Relaxed surfaces of Pb2TeO6 (P312)

Miller indices refer to the conventional cell with roughly a = 5.5 Å, c = 5.3 Å. A slab's termination, or an adsorbate's site, needn't be the most stable one. Unless it was free, the lattice is the bulk crystal's, which may come from another functional.

A (0001) slab (36 O, 12 Pb and 6 Te atoms), relaxed in r2SCAN:
54
Lattice="5.4919 0 0 0 9.5123 0 0 0 30.3131" pbc="T T F"
Pb 0.02 9.436 7.62
O 1.784 2.743 8.591
O 4.333 1.562 8.709
O 1.984 0.069 8.759
O 4.81 5.011 8.764
O 1.557 6.602 8.782
O 4.63 7.796 8.894
Pb 5.491 3.229 9.698
Te 2.687 1.588 9.818
Te 0.044 6.344 9.927
Pb 2.736 7.884 9.982
O 3.63 2.937 10.818
O 1.104 1.751 10.924
O 3.373 0.182 10.968
O 0.75 4.874 10.976
O 3.939 6.448 11.038
O 0.902 7.64 11.119
Pb 0.022 0.06 12.529
Pb 2.724 4.695 12.486
O 2.037 0.135 14.029
O 4.288 1.731 14.032
O 1.786 2.878 14.029
O 4.809 4.922 14.059
O 1.64 6.425 14.057
O 4.661 7.692 14.06
Pb 2.788 7.928 15.138
Te 2.705 1.586 15.153
Pb 5.45 3.171 15.176
Te 0.041 6.342 15.16
O 3.428 0.166 16.254
O 1.106 1.669 16.256
O 3.577 2.936 16.253
O 0.709 4.891 16.284
O 3.95 6.488 16.281
O 0.96 7.634 16.284
Pb 2.724 4.816 17.785
Pb 0.022 9.452 17.828
O 1.843 2.884 19.195
O 1.996 0.118 19.337
O 4.299 1.692 19.275
O 4.865 4.939 19.345
O 1.641 6.507 19.39
O 4.607 7.693 19.495
Pb 0.009 3.128 20.331
Te 2.702 1.587 20.386
Te 0.059 6.344 20.496
Pb 2.747 7.985 20.615
O 3.608 3.04 21.42
O 3.428 0.255 21.549
O 1.189 1.846 21.531
O 0.762 4.825 21.554
O 3.905 6.318 21.604
O 0.962 7.499 21.722
Pb 2.726 4.68 22.693

A (0001) slab (18 O, 6 Pb and 3 Te atoms), relaxed in r2SCAN with the first 9 atoms held:
27
Lattice="5.4919 0 0 -2.746 4.7561 0 0 0 28.777" pbc="T T F"
O 2.05 0.15 12.508
O 4.337 1.701 12.508
O 1.851 2.906 12.508
Te 2.746 1.585 13.62
Pb 0 3.171 13.62
O 3.442 0.15 14.733
O 1.155 1.701 14.733
O 3.641 2.906 14.733
Pb 0 0 16.269
O 1.984 0.191 7.546
O 4.334 1.623 7.546
O 1.919 2.942 7.546
Pb 0 3.171 8.354
Te 2.746 1.585 8.588
O 3.438 0.11 9.725
O 1.122 1.724 9.725
O 3.678 2.923 9.725
Pb 0 0 10.815
O 1.877 0.273 18.07
O 4.317 1.489 18.07
O 2.044 2.995 18.07
Pb 0 3.171 18.875
Te 2.746 1.585 19.156
O 3.437 0.156 20.307
O 1.162 1.702 20.307
O 3.638 2.899 20.307
Pb 0 0 21.294
